Relaxed surfaces of WNiPt (Imm2)

Miller indices refer to the conventional cell with roughly a = 2.7 Å, b = 3.8 Å, c = 8.1 Å. A slab's termination, or an adsorbate's site, needn't be the most stable one. Unless it was free, the lattice is the bulk crystal's, which may come from another functional.

A (110) slab (7 Ni, 7 Pt and 7 W atoms), relaxed in r2SCAN:
21
Lattice="4.637 0 0 -2.3033 4.0245 0 0 0 27.9899" pbc="T T F"
Pt 2.321 1.282 7.359
Ni 0.027 2.658 7.447
W 2.314 4.019 7.461
W 0.762 1.385 9.524
Ni 3.149 0.008 9.579
Pt -1.507 2.7 9.602
Pt 1.61 0.079 11.789
Ni -0.688 1.41 11.793
W 1.569 2.783 11.79
W 0.037 0.133 13.995
Pt 2.4 1.452 13.995
Ni 0.108 2.781 13.995
Ni 3.205 0.128 16.196
W 0.832 1.511 16.2
Pt -1.438 2.819 16.201
Pt 1.679 0.198 18.388
Ni -0.612 1.518 18.411
W 1.644 2.906 18.466
W 0.129 0.251 20.529
Ni 0.174 2.911 20.542
Pt 2.508 1.604 20.631

A (001) slab (4 Ni, 4 Pt and 4 W atoms), relaxed in r2SCAN with the first 4 atoms held:
12
Lattice="2.7242 0 0 0 3.7712 0 0 0 29.4276" pbc="T T F"
W 0 0 12.647
Pt 1.362 1.886 14.035
Ni 0 0 15.393
W 1.362 1.886 16.658
Ni 0 0 7.458
W 1.362 1.886 8.615
Pt 0 0 10.059
Ni 1.362 1.886 11.372
Pt 0 0 18.038
Ni 1.362 1.886 19.351
W 0 0 20.67
Pt 1.362 1.886 21.957

A (013) slab (7 Ni, 7 Pt and 7 W atoms), relaxed in r2SCAN with the first 9 atoms held:
21
Lattice="2.7242 0 0 1.3621 6.9347 0 0 0 27.8872" pbc="T T F"
W 2.724 6.172 11.733
Ni 2.724 1.507 11.792
Pt 1.362 3.83 11.775
W 1.362 2.313 13.914
Ni 2.724 4.583 13.973
Pt 1.362 6.907 13.956
Pt 2.724 3.048 16.137
W 1.362 5.389 16.096
Ni 1.362 0.725 16.154
Ni 1.361 2.282 7.442
Pt 2.724 4.622 7.395
W 2.724 0.028 7.501
W 2.724 3.103 9.501
Pt 1.362 0.765 9.646
Ni 1.362 5.372 9.581
W 2.725 1.53 18.311
Ni 1.362 3.806 18.313
Pt 2.724 6.128 18.305
W 2.724 4.574 20.368
Pt 1.363 2.21 20.495
Ni 1.362 6.813 20.487

A (015) slab (10 Ni, 10 Pt and 10 W atoms), relaxed in r2SCAN with the first 12 atoms held:
30
Lattice="2.7242 0 0 1.3621 10.2458 0 0 0 28.9934" pbc="T T F"
Ni 2.724 9.348 11.799
W 1.362 7.118 12.225
Pt 2.724 4.839 12.765
Ni 1.362 2.572 13.276
W 2.724 0.342 13.702
Pt 2.724 8.309 14.241
Ni 1.362 6.043 14.752
W 2.724 3.812 15.178
Pt 1.362 1.534 15.718
Ni 1.362 9.513 16.229
W 2.724 7.282 16.655
Pt 1.362 5.004 17.194
Ni 1.362 9.135 7.47
W 2.724 6.993 7.945
Pt 1.362 4.678 8.315
Ni 2.724 2.411 8.833
W 1.362 0.212 9.236
Pt 1.362 8.165 9.882
Ni 2.724 5.864 10.301
W 1.362 3.622 10.693
Pt 2.724 1.364 11.303
Ni 2.724 2.758 17.694
W 1.362 0.535 18.154
Pt 1.362 8.504 18.639
Ni 2.724 6.23 19.129
W 1.362 3.954 19.636
Pt 2.724 1.668 20.137
Ni 2.724 9.647 20.634
W 1.362 7.457 20.976
Pt 2.724 5.232 21.543
